Relaxed crystal structures

Tl4SiO4 (P42/n), relaxed in r2SCAN:
{"group": "P4_2/n", "origin": 2, "cell": {"a": 10.151, "c": 3.881}, "sites": [["Tl", "8g", 0.0178, 0.6883, 0.3815], ["Si", "2a", 0.25, 0.25, 0.25], ["O", "8g", 0.117, 0.2002, 0.0444]]}

Tl4GeO4 (I-4), relaxed in r2SCAN:
{"group": "I-4", "cell": {"a": 10.377, "c": 3.75}, "sites": [["Tl", "8g", 0.2366, 0.4113, 0.8653], ["Ge", "2a", 0, 0, 0], ["O", "8g", 0.0423, 0.1464, 0.2141]]}

Tl4GeO4 (I41/a), relaxed in r2SCAN:
{"group": "I4_1/a", "origin": 1, "cell": {"a": 10.297, "c": 7.838}, "sites": [["Tl", "16f", 0.2959, 0.979, 0.1122], ["Ge", "4a", 0, 0, 0], ["O", "16f", 0.0923, 0.1137, 0.1176]]}

Tl4TiO4 (I41/a), relaxed in r2SCAN:
{"group": "I4_1/a", "origin": 1, "cell": {"a": 9.992, "c": 9.027}, "sites": [["Tl", "16f", 0.3101, 0.9851, 0.0834], ["Ti", "4a", 0, 0, 0], ["O", "16f", 0.0986, 0.1175, 0.1087]]}

Hg4SiO4 (I41/a), relaxed in r2SCAN:
{"group": "I4_1/a", "origin": 1, "cell": {"a": 7.636, "c": 11.002}, "sites": [["Hg", "16f", 0.0457, 0.2036, 0.7329], ["Si", "4a", 0, 0, 0], ["O", "16f", 0.092, 0.1516, 0.916]]}

Tl4GeO4 (P-421c), relaxed in r2SCAN:
{"group": "P-42_1c", "cell": {"a": 7.335, "c": 6.993}, "sites": [["Tl", "8e", 0.3833, 0.2136, 0.0876], ["Ge", "2a", 0, 0, 0], ["O", "8e", 0.1916, 0.9272, 0.1343]]}

In4SiO4 (I41/a), relaxed in r2SCAN:
{"group": "I4_1/a", "origin": 1, "cell": {"a": 9.756, "c": 7.062}, "sites": [["In", "16f", 0.2956, 0.9916, 0.1427], ["Si", "4a", 0, 0, 0], ["O", "16f", 0.089, 0.1105, 0.1251]]}

Tl4SnO4 (I41/a), relaxed in r2SCAN:
{"group": "I4_1/a", "origin": 1, "cell": {"a": 10.801, "c": 7.767}, "sites": [["Tl", "16f", 0.2934, 0.9999, 0.1226], ["Sn", "4a", 0, 0, 0], ["O", "16f", 0.1005, 0.1234, 0.1227]]}

Tl4SiO4 (I41/a), relaxed in HSE06:
{"group": "I4_1/a", "origin": 1, "cell": {"a": 9.912, "c": 9.118}, "sites": [["Tl", "16f", 0.3084, 0.9813, 0.0747], ["Si", "4a", 0, 0, 0], ["O", "16f", 0.0865, 0.109, 0.0977]]}
